Relaxed structures: BaIn2S2Se2

In BaIn2S2Se2, one S atom in 8 was replaced by N, P or As. All runs used one cell of 28 atoms, in which the atoms and the lattice relaxed.

BaIn2S2Se2 (Cccm), relaxed in HSE06:
{"group": "Cccm", "cell": {"a": 6.703, "b": 11.321, "c": 11.231}, "sites": [["Ba", "4a", 0, 0, 0.25], ["In", "8l", 0.004, 0.2709, 0], ["S", "8l", 0.2194, 0.0871, 0], ["Se", "8k", 0.25, 0.25, 0.3262]]}

BaIn2S2Se2 (Cccm), relaxed in r2SCAN+D3(BJ)-ATM:
{"group": "Cccm", "cell": {"a": 6.686, "b": 11.18, "c": 11.152}, "sites": [["Ba", "4a", 0, 0, 0.25], ["In", "8l", 0.0036, 0.2711, 0], ["S", "8l", 0.221, 0.0841, 0], ["Se", "8k", 0.25, 0.25, 0.3242]]}

N substituting for S in BaIn2S2Se2 (Cccm), 1 in 8, spin-polarized, relaxed in HSE06:
28
Lattice="-6.6769 0.0089 0 0.0146 -11.334 0 3.3312 5.6625 11.0884" pbc="T T T"
N -5.277 -9.939 0
In -3.498 -8.761 0
In -6.659 -8.253 0
S -4.848 -6.557 0
S -1.83 -4.702 0
In -6.646 -3.106 0
In -3.259 -2.625 0
S -1.413 -1.014 0
Se -1.729 -8.553 1.919
Se -4.96 -2.802 1.951
Ba 0.017 0.004 2.699
Ba -3.328 -5.684 2.756
Se -4.996 -8.519 3.566
Se -1.645 -2.837 3.615
In -0.011 -8.285 5.532
S -1.855 -6.67 5.546
S 1.476 -1.007 5.543
S -1.458 0.962 5.52
In -3.302 2.579 5.52
S -4.789 -4.701 5.568
In 0.044 -3.093 5.569
In -3.356 -2.614 5.557
Se -1.665 -2.856 7.522
Se 1.686 2.825 7.474
Ba 0.003 -0.021 8.333
Ba -3.314 -5.658 8.389
Se -1.629 2.861 9.137
Se 1.602 -2.89 9.17

N substituting for S in BaIn2S2Se2 (Cccm), 1 in 8, spin-polarized, relaxed in PBEsol:
28
Lattice="-6.6336 0.0169 0 0.0284 -11.1494 0 3.3026 5.5662 10.7735" pbc="T T T"
N -5.341 -9.818 0
In -3.557 -8.656 0
In -0.029 -8.107 0
S -4.844 -6.402 0
S -1.807 -4.727 0
In -6.595 -3.105 0
In -3.234 -2.64 0
S -1.41 -1.012 0
Se -1.774 -8.441 1.914
Se -4.925 -2.778 1.963
Ba 0.111 0.051 2.519
Ba -3.289 -5.58 2.698
Se -4.941 -8.331 3.415
Se -1.608 -2.764 3.431
S -1.424 0.921 5.319
In 0.016 -8.124 5.397
S -1.82 -6.495 5.417
In 0.065 -3.037 5.396
In -3.315 -2.54 5.377
S 1.483 -0.929 5.356
In -3.266 2.546 5.378
S -4.727 -4.645 5.455
Se 1.695 2.802 7.343
Se -1.638 -2.765 7.358
Ba 0.013 -0.014 8.076
Ba -3.192 -5.515 8.254
Se -1.622 2.788 8.811
Se 1.529 -2.875 8.86

N substituting for S in BaIn2S2Se2 (Cccm), 1 in 8, spin-polarized, relaxed in r2SCAN:
28
Lattice="-6.6872 0.0143 0 0.0238 -11.2996 0 3.3317 5.6426 11.071" pbc="T T T"
N -5.303 -9.922 0
In -3.517 -8.739 0
In 0.006 -8.232 0
S -4.867 -6.52 0
S -1.817 -4.714 0
In -6.648 -3.101 0
In -3.257 -2.631 0
S -1.418 -1.007 0
Se -1.741 -8.532 1.923
Se -4.961 -2.793 1.957
Ba 0.04 0.017 2.671
Ba -3.326 -5.661 2.758
Se -4.996 -8.478 3.552
Se -1.643 -2.824 3.6
In -0.002 -8.258 5.525
S -1.841 -6.629 5.545
In -3.357 -2.601 5.546
S 1.491 -0.986 5.526
S -1.465 0.946 5.5
In -3.306 2.575 5.512
S -4.797 -4.696 5.571
In 0.049 -3.081 5.559
Se -1.664 -2.835 7.519
Se 1.689 2.818 7.471
Ba 0.006 -0.018 8.313
Ba -3.292 -5.626 8.4
Se 1.591 -2.889 9.148
Se -1.629 2.85 9.114

N substituting for S in BaIn2S2Se2 (Cccm), 1 in 8, spin-polarized, relaxed in r2SCAN+D3(BJ)-ATM:
28
Lattice="-6.6652 0.0179 0 0.03 -11.1959 0 3.3176 5.589 10.9862" pbc="T T T"
N -5.295 -9.846 0
In -3.51 -8.667 0
In -0.001 -8.151 0
S -4.855 -6.442 0
S -1.805 -4.697 0
In -6.624 -3.078 0
In -3.246 -2.614 0
S -1.419 -0.989 0
Se -1.74 -8.459 1.923
Se -4.944 -2.768 1.956
Ba 0.054 0.021 2.638
Ba -3.309 -5.606 2.741
Se -4.973 -8.391 3.515
Se -1.631 -2.79 3.555
In 0.007 -8.175 5.487
S -1.822 -6.546 5.508
S -4.779 -4.665 5.532
In 0.053 -3.054 5.513
In -3.341 -2.568 5.499
S 1.495 -0.957 5.478
S -1.461 0.924 5.454
In -3.295 2.553 5.473
Se 1.686 2.799 7.431
Se -1.656 -2.802 7.471
Ba 0.008 -0.017 8.246
Ba -3.264 -5.568 8.348
Se -1.626 2.821 9.03
Se 1.578 -2.87 9.063

P substituting for S in BaIn2S2Se2 (Cccm), 1 in 8, spin-polarized, relaxed in HSE06:
28
Lattice="-6.7291 -0.0466 0 -0.0779 -11.3463 0 3.4035 5.6965 11.1956" pbc="T T T"
P -5.139 -10.453 0
In -3.335 -8.709 0
In -6.631 -8.347 0
S -4.839 -6.632 0
S -1.927 -4.631 0
In -0.055 -3.049 0
In -3.382 -2.557 0
S -1.506 -0.965 0
Se -1.639 -8.435 1.956
Se -5.084 -2.831 1.954
Ba -3.419 -5.693 2.762
Ba -0.134 -0.036 2.847
Se -5.114 -8.611 3.606
Se -1.734 -2.87 3.687
In -0.11 -8.311 5.551
S -1.976 -6.714 5.573
S -4.885 -4.743 5.585
In -0.015 -3.093 5.627
In -3.435 -2.661 5.645
S 1.428 -1.017 5.623
S -1.482 0.954 5.611
In -3.341 2.557 5.568
Se 1.669 2.826 7.509
Se -1.71 -2.914 7.589
Ba -3.538 -5.732 8.348
Ba -0.015 0.004 8.433
Se 1.764 -2.739 9.24
Se -1.681 2.865 9.242

P substituting for S in BaIn2S2Se2 (Cccm), 1 in 8, spin-polarized, relaxed in PBEsol:
28
Lattice="-6.6779 -0.0443 0 -0.0749 -11.1317 0 3.3764 5.588 10.9347" pbc="T T T"
P -5.102 -10.328 0
In -3.32 -8.573 0
In -6.576 -8.217 0
S -4.81 -6.473 0
S -1.925 -4.579 0
In -0.054 -2.997 0
In -3.365 -2.483 0
S -1.489 -0.892 0
Se -1.631 -8.273 1.964
Se -5.048 -2.774 1.969
Ba -3.395 -5.583 2.695
Ba -0.12 -0.022 2.766
Se -5.068 -8.444 3.458
Se -1.719 -2.814 3.543
In -0.102 -8.147 5.42
S -1.957 -6.536 5.442
In -3.315 2.506 5.439
S -4.843 -4.699 5.45
In -0.013 -3.038 5.496
In -3.403 -2.603 5.514
S 1.419 -0.948 5.493
S -1.467 0.889 5.484
Se 1.658 2.774 7.392
Se -1.692 -2.856 7.477
Ba -3.496 -5.61 8.169
Ba -0.019 0.005 8.24
Se 1.746 -2.685 8.97
Se -1.672 2.814 8.966

P substituting for S in BaIn2S2Se2 (Cccm), 1 in 8, spin-polarized, relaxed in r2SCAN:
28
Lattice="-6.7363 -0.0417 0 -0.07 -11.3092 0 3.4032 5.6754 11.1913" pbc="T T T"
P -5.138 -10.429 0
In -3.344 -8.674 0
In -6.639 -8.323 0
S -4.859 -6.59 0
S -1.92 -4.637 0
In -0.049 -3.046 0
In -3.382 -2.554 0
S -1.509 -0.952 0
Se -1.643 -8.405 1.961
Se -5.086 -2.821 1.962
Ba -3.421 -5.672 2.765
Ba -0.128 -0.031 2.837
Se -5.109 -8.575 3.598
Se -1.732 -2.861 3.675
In -0.1 -8.283 5.551
S -1.96 -6.671 5.576
S -4.894 -4.739 5.584
In -0.011 -3.079 5.622
In -3.433 -2.65 5.64
S 1.443 -0.996 5.616
S -1.491 0.937 5.607
In -3.344 2.555 5.569
Se 1.672 2.815 7.516
Se -1.706 -2.9 7.593
Ba -3.532 -5.706 8.354
Ba -0.018 0.004 8.427
Se 1.76 -2.729 9.23
Se -1.683 2.855 9.229

P substituting for S in BaIn2S2Se2 (Cccm), 1 in 8, spin-polarized, relaxed in r2SCAN+D3(BJ)-ATM:
28
Lattice="-6.7126 -0.0399 0 -0.0674 -11.2105 0 3.39 5.6252 11.1071" pbc="T T T"
P -5.114 -10.356 0
In -3.332 -8.597 0
In -6.617 -8.25 0
S -4.848 -6.513 0
S -1.908 -4.617 0
In -0.045 -3.028 0
In -3.369 -2.533 0
S -1.504 -0.931 0
Se -1.638 -8.33 1.962
Se -5.067 -2.796 1.962
Ba -3.411 -5.622 2.748
Ba -0.125 -0.028 2.81
Se -5.087 -8.5 3.557
Se -1.726 -2.834 3.632
In -0.096 -8.209 5.509
S -1.945 -6.594 5.537
S -4.883 -4.712 5.541
In -3.333 2.534 5.53
In -0.011 -3.052 5.577
In -3.419 -2.623 5.598
S 1.445 -0.969 5.57
S -1.493 0.913 5.566
Se -1.697 -2.875 7.55
Se 1.664 2.791 7.475
Ba -3.515 -5.653 8.297
Ba -0.021 0.004 8.359
Se 1.752 -2.705 9.146
Se -1.677 2.829 9.145

As substituting for S in BaIn2S2Se2 (Cccm), 1 in 8, spin-polarized, relaxed in HSE06:
28
Lattice="-6.7387 -0.0549 0 -0.092 -11.3555 0 3.4154 5.7052 11.2188" pbc="T T T"
As -5.096 -10.562 0
In -3.306 -8.688 0
In -6.623 -8.37 0
S -4.84 -6.642 0
S -1.938 -4.632 0
In -0.062 -3.052 0
In -3.395 -2.561 0
S -1.512 -0.97 0
Se -1.619 -8.414 1.964
Se -5.101 -2.838 1.955
Ba -3.433 -5.698 2.768
Ba -0.169 -0.038 2.873
Se -5.137 -8.63 3.62
Se -1.753 -2.875 3.698
In -0.129 -8.318 5.56
S -1.998 -6.723 5.585
S -4.906 -4.748 5.588
In -0.029 -3.092 5.636
S 1.417 -1.018 5.634
S -1.491 0.957 5.631
In -3.352 2.558 5.582
In -3.453 -2.668 5.659
Se 1.663 2.831 7.521
Se -1.722 -2.925 7.599
Ba -3.584 -5.743 8.346
Ba -0.018 0.007 8.451
Se 1.796 -2.709 9.255
Se -1.686 2.867 9.264

As substituting for S in BaIn2S2Se2 (Cccm), 1 in 8, spin-polarized, relaxed in PBEsol:
28
Lattice="-6.6883 -0.0499 0 -0.0846 -11.1249 0 3.3864 5.5874 10.9691" pbc="T T T"
As -5.046 -10.428 0
In -3.285 -8.535 0
In -6.563 -8.233 0
S -4.811 -6.47 0
S -1.936 -4.573 0
In -0.058 -2.997 0
In -3.375 -2.478 0
S -1.49 -0.891 0
Se -1.605 -8.239 1.974
Se -5.064 -2.769 1.971
Ba -3.41 -5.581 2.703
Ba -0.159 -0.024 2.797
Se -5.089 -8.451 3.477
Se -1.738 -2.815 3.559
In -0.119 -8.14 5.434
S -1.98 -6.533 5.46
S -4.864 -4.698 5.456
In -0.027 -3.034 5.51
In -3.421 -2.603 5.535
S 1.407 -0.946 5.509
S -1.477 0.889 5.513
In -3.329 2.503 5.459
Se 1.648 2.772 7.41
Se -1.702 -2.863 7.492
Ba -3.546 -5.611 8.172
Ba -0.023 0.007 8.267
Se 1.782 -2.651 8.996
Se -1.678 2.818 8.998

As substituting for S in BaIn2S2Se2 (Cccm), 1 in 8, spin-polarized, relaxed in r2SCAN:
28
Lattice="-6.7456 -0.0491 0 -0.0825 -11.322 0 3.4141 5.6855 11.21" pbc="T T T"
As -5.097 -10.533 0
In -3.316 -8.653 0
In -6.633 -8.343 0
S -4.86 -6.597 0
S -1.929 -4.644 0
In -0.055 -3.055 0
In -3.394 -2.565 0
S -1.514 -0.964 0
Se -1.625 -8.386 1.97
Se -5.102 -2.83 1.964
Ba -3.436 -5.679 2.772
Ba -0.163 -0.032 2.859
Se -5.129 -8.596 3.61
Se -1.748 -2.865 3.683
In -0.117 -8.293 5.559
S -1.981 -6.683 5.588
S -4.913 -4.744 5.585
In -0.023 -3.078 5.628
S 1.433 -0.997 5.622
S -1.499 0.942 5.625
In -3.354 2.558 5.582
In -3.449 -2.656 5.651
Se 1.666 2.82 7.527
Se -1.715 -2.91 7.6
Ba -3.577 -5.717 8.351
Ba -0.022 0.006 8.438
Se 1.789 -2.701 9.24
Se -1.688 2.856 9.246

As substituting for S in BaIn2S2Se2 (Cccm), 1 in 8, spin-polarized, relaxed in r2SCAN+D3(BJ)-ATM:
28
Lattice="-6.722 -0.0452 0 -0.0765 -11.2182 0 3.3992 5.6317 11.128" pbc="T T T"
As -5.069 -10.455 0
In -3.304 -8.569 0
In -6.609 -8.268 0
S -4.852 -6.516 0
S -1.92 -4.619 0
In -0.051 -3.035 0
In -3.381 -2.537 0
S -1.507 -0.94 0
Se -1.618 -8.306 1.969
Se -5.083 -2.801 1.964
Ba -3.425 -5.625 2.755
Ba -0.159 -0.029 2.833
Se -5.104 -8.515 3.57
Se -1.741 -2.839 3.642
In -0.11 -8.213 5.517
S -4.899 -4.715 5.545
In -3.343 2.535 5.543
S -1.964 -6.602 5.55
In -0.021 -3.052 5.585
In -3.433 -2.626 5.611
S 1.436 -0.97 5.578
S -1.499 0.917 5.584
Se 1.659 2.793 7.486
Se -1.705 -2.883 7.558
Ba -3.559 -5.661 8.295
Ba -0.025 0.007 8.373
Se 1.781 -2.675 9.159
Se -1.684 2.83 9.164
